Relaxed point defects in LaFe3Si2 (P63/mmc)

Each is one defect in a periodic cell, named by the atoms that it adds and removes. Nearby atoms may have rearranged, and its site needn't be the most stable one. Unless it was free, the lattice is the bulk crystal's, which may come from another functional.

One interstitial H atom (Fe24HLa8Si16, net moment 48 μB), relaxed in r2SCAN with the lattice free:
49
Lattice="3.9946 6.9189 0 3.9946 -6.9189 0 0 0 -14.1405" pbc="T T T"
Fe 3.996 -4.616 -13.219
Fe 2 -1.158 -13.219
Fe 5.994 -1.157 -13.221
Fe 3.998 2.303 -13.219
Si 3.999 -2.309 -12.739
Si 2 1.149 -12.74
Si 5.994 1.147 -12.739
Si 3.995 4.609 -12.739
La 2 -3.464 -10.617
La 0.003 -0.004 -10.61
La 3.996 -0.004 -10.61
La 2 3.455 -10.61
Si 3.999 -2.309 -8.49
Si 2 1.149 -8.462
Si 5.994 1.146 -8.49
Si 3.995 4.61 -8.49
Fe 4 -4.619 -8.003
Fe 2 -1.153 -8.003
Fe 5.994 -1.157 -7.995
Fe 3.993 2.3 -8.003
Fe 2 -3.464 -7.093
Fe 0.009 0 -7.064
Fe 3.99 0 -7.064
Fe 2 3.447 -7.064
Fe 4.004 -2.306 -6.158
Fe 5.994 1.141 -6.158
Fe 3.99 4.613 -6.158
Fe 2 1.149 -6.064
Si 3.946 -4.588 -5.686
Si 2 -1.216 -5.686
Si 5.994 -1.157 -5.659
Si 4.047 2.331 -5.686
H 2 1.149 -4.419
La 2 -3.464 -3.535
La 0.006 -0.002 -3.548
La 3.993 -0.002 -3.548
La 2 3.451 -3.548
Si 3.996 -4.616 -1.415
Si 2 -1.158 -1.415
Si 5.994 -1.157 -1.413
Si 3.998 2.303 -1.415
Fe 3.998 -2.31 -0.937
Fe 2 1.149 -0.935
Fe 5.994 1.148 -0.937
Fe 3.996 4.609 -0.937
Fe 2 -3.464 -0.008
Fe 0.003 -0.004 -0.005
Fe 3.997 -0.004 -0.005
Fe 2 3.455 -0.005
